Relaxed surfaces of Cu3As (P63/mmc)

Miller indices refer to the conventional cell with roughly a = 5.3 Å, c = 4.2 Å. A slab's termination, or an adsorbate's site, needn't be the most stable one. Unless it was free, the lattice is the bulk crystal's, which may come from another functional.

A (10-10) slab (4 As and 12 Cu atoms), relaxed in RPBE:
16
Lattice="4.3308 0 0 0 5.4133 0 0 0 21.9534" pbc="T T F"
As 3.248 0 7.046
Cu 3.248 2.707 7.306
Cu 1.083 1.348 7.718
Cu 1.083 4.066 7.718
Cu 3.248 1.278 9.355
Cu 3.248 4.135 9.355
Cu 1.083 2.707 9.98
As 1.083 0 10.433
As 3.248 2.707 11.521
Cu 3.248 0 11.974
Cu 1.083 1.428 12.599
Cu 1.083 3.985 12.599
Cu 3.248 1.359 14.235
Cu 3.248 4.054 14.235
Cu 1.083 0 14.647
As 1.083 2.707 14.907

A (10-10) slab with H added as an adsorbate (8 As, 24 Cu and 1 H atoms), relaxed in RPBE with the first 16 atoms held:
33
Lattice="4.3308 5.4133 0 -4.3308 5.4133 0 0 0 21.9534" pbc="T T F"
As -1.083 5.413 5.796
As 3.248 5.413 5.796
Cu -1.083 2.707 6.056
Cu -1.083 8.12 6.056
Cu -3.248 4.066 6.468
Cu 1.083 4.066 6.468
Cu -3.248 6.761 6.468
Cu 1.083 6.761 6.468
Cu -1.083 4.135 8.105
Cu 3.248 4.135 8.105
Cu -1.083 6.692 8.105
Cu 3.248 6.692 8.105
Cu 1.083 2.707 8.73
Cu 1.083 8.12 8.73
As -3.248 5.413 9.183
As 1.083 5.413 9.183
As -1.067 2.692 10.289
As -1.067 8.135 10.289
Cu 3.26 5.413 10.634
Cu -1.101 5.413 10.74
Cu 1.072 1.444 11.341
Cu 1.098 4.005 11.327
Cu 1.098 6.822 11.327
Cu 1.072 9.383 11.341
Cu -1.136 4.031 12.99
Cu 3.221 4.061 13.047
Cu -1.136 6.796 12.99
Cu 3.221 6.765 13.047
Cu -3.279 5.413 13.424
Cu 1.004 5.413 13.402
As 1.072 2.779 13.633
As 1.072 8.048 13.633
H 3.727 5.413 13.981

A (10-10) slab with H added as an adsorbate (8 As, 24 Cu and 1 H atoms), relaxed in RPBE with the first 16 atoms held:
33
Lattice="4.3308 5.4133 0 -4.3308 5.4133 0 0 0 21.9534" pbc="T T F"
As -1.083 5.413 5.796
As 3.248 5.413 5.796
Cu -1.083 2.707 6.056
Cu -1.083 8.12 6.056
Cu -3.248 4.066 6.468
Cu 1.083 4.066 6.468
Cu -3.248 6.761 6.468
Cu 1.083 6.761 6.468
Cu -1.083 4.135 8.105
Cu 3.248 4.135 8.105
Cu -1.083 6.692 8.105
Cu 3.248 6.692 8.105
Cu 1.083 2.707 8.73
Cu 1.083 8.12 8.73
As -3.248 5.413 9.183
As 1.083 5.413 9.183
As -1.083 2.685 10.298
As -1.083 8.141 10.298
Cu 3.248 5.413 10.621
Cu -1.083 5.413 10.718
Cu 1.096 1.421 11.338
Cu 1.069 3.992 11.338
Cu 1.069 6.835 11.338
Cu 1.096 9.405 11.338
Cu -1.083 1.434 12.962
Cu -1.083 4.091 13.017
Cu -1.083 6.736 13.017
Cu -1.083 9.393 12.962
Cu -3.316 5.413 13.427
Cu 1.15 5.413 13.427
As 1.083 2.707 13.642
As 1.083 8.12 13.642
H 3.248 5.413 13.867

A (10-10) slab with H added as an adsorbate (8 As, 24 Cu and 1 H atoms), relaxed in RPBE with the first 16 atoms held:
33
Lattice="4.3308 5.4133 0 -4.3308 5.4133 0 0 0 21.9534" pbc="T T F"
As -1.083 5.413 5.796
As 3.248 5.413 5.796
Cu -1.083 2.707 6.056
Cu -1.083 8.12 6.056
Cu -3.248 4.066 6.468
Cu 1.083 4.066 6.468
Cu -3.248 6.761 6.468
Cu 1.083 6.761 6.468
Cu -1.083 4.135 8.105
Cu 3.248 4.135 8.105
Cu -1.083 6.692 8.105
Cu 3.248 6.692 8.105
Cu 1.083 2.707 8.73
Cu 1.083 8.12 8.73
As -3.248 5.413 9.183
As 1.083 5.413 9.183
As -1.069 2.707 10.321
As -1.097 8.12 10.321
Cu -1.083 5.413 10.754
Cu 3.248 5.413 10.754
Cu 1.083 1.401 11.256
Cu 1.083 4.012 11.256
Cu 1.083 6.842 11.356
Cu 1.083 9.398 11.356
Cu -1.095 4.062 13.025
Cu -1.07 6.765 13.025
Cu 3.236 6.765 13.025
Cu -1.07 9.475 13.025
Cu 1.083 5.373 13.372
Cu -3.248 5.454 13.372
As 1.083 2.707 13.73
As 1.083 8.12 13.664
H 1.083 2.707 15.275

A (10-10) slab with CO added as an adsorbate (8 As, 1 C, 24 Cu and 1 O atoms), relaxed in RPBE with the first 16 atoms held:
34
Lattice="4.3308 5.4133 0 -4.3308 5.4133 0 0 0 21.9534" pbc="T T F"
As -1.083 5.413 5.796
As 3.248 5.413 5.796
Cu -1.083 2.707 6.056
Cu -1.083 8.12 6.056
Cu -3.248 4.066 6.468
Cu 1.083 4.066 6.468
Cu -3.248 6.761 6.468
Cu 1.083 6.761 6.468
Cu -1.083 4.135 8.105
Cu 3.248 4.135 8.105
Cu -1.083 6.692 8.105
Cu 3.248 6.692 8.105
Cu 1.083 2.707 8.73
Cu 1.083 8.12 8.73
As -3.248 5.413 9.183
As 1.083 5.413 9.183
As -1.083 2.706 10.253
As -1.083 8.119 10.253
Cu -1.105 5.414 10.702
Cu 3.27 5.414 10.702
Cu 1.083 1.546 11.251
Cu 1.083 9.279 11.25
Cu 1.083 4.122 11.531
Cu 1.083 6.703 11.535
Cu -1.078 4.059 12.957
Cu 3.243 4.059 12.957
Cu -1.077 6.767 12.96
Cu 3.243 6.767 12.96
Cu -3.248 5.413 13.23
As 1.083 2.569 13.618
As 1.083 8.257 13.619
Cu 1.083 5.411 13.752
C 1.083 5.408 15.624
O 1.083 5.402 16.773

A (10-10) slab (8 As and 24 Cu atoms), relaxed in RPBE with the first 16 atoms held:
32
Lattice="4.3308 5.4133 0 -4.3308 5.4133 0 0 0 21.9534" pbc="T T F"
As -1.083 5.413 5.796
As 3.248 5.413 5.796
Cu -1.083 2.707 6.056
Cu -1.083 8.12 6.056
Cu -3.248 4.066 6.468
Cu 1.083 4.066 6.468
Cu -3.248 6.761 6.468
Cu 1.083 6.761 6.468
Cu -1.083 4.135 8.105
Cu 3.248 4.135 8.105
Cu -1.083 6.692 8.105
Cu 3.248 6.692 8.105
Cu 1.083 2.707 8.73
Cu 1.083 8.12 8.73
As -3.248 5.413 9.183
As 1.083 5.413 9.183
As -1.083 2.708 10.262
As -1.083 8.122 10.262
Cu -1.09 5.414 10.722
Cu 3.255 5.414 10.722
Cu 1.083 1.437 11.347
Cu 1.083 3.992 11.344
Cu 1.083 6.833 11.346
Cu 1.083 9.388 11.345
Cu -1.082 4.054 12.984
Cu -1.082 6.766 12.987
Cu 3.248 6.766 12.987
Cu -1.083 9.468 12.984
Cu -3.248 5.41 13.384
Cu 1.083 5.41 13.401
As 1.083 2.706 13.65
As 1.083 8.116 13.65
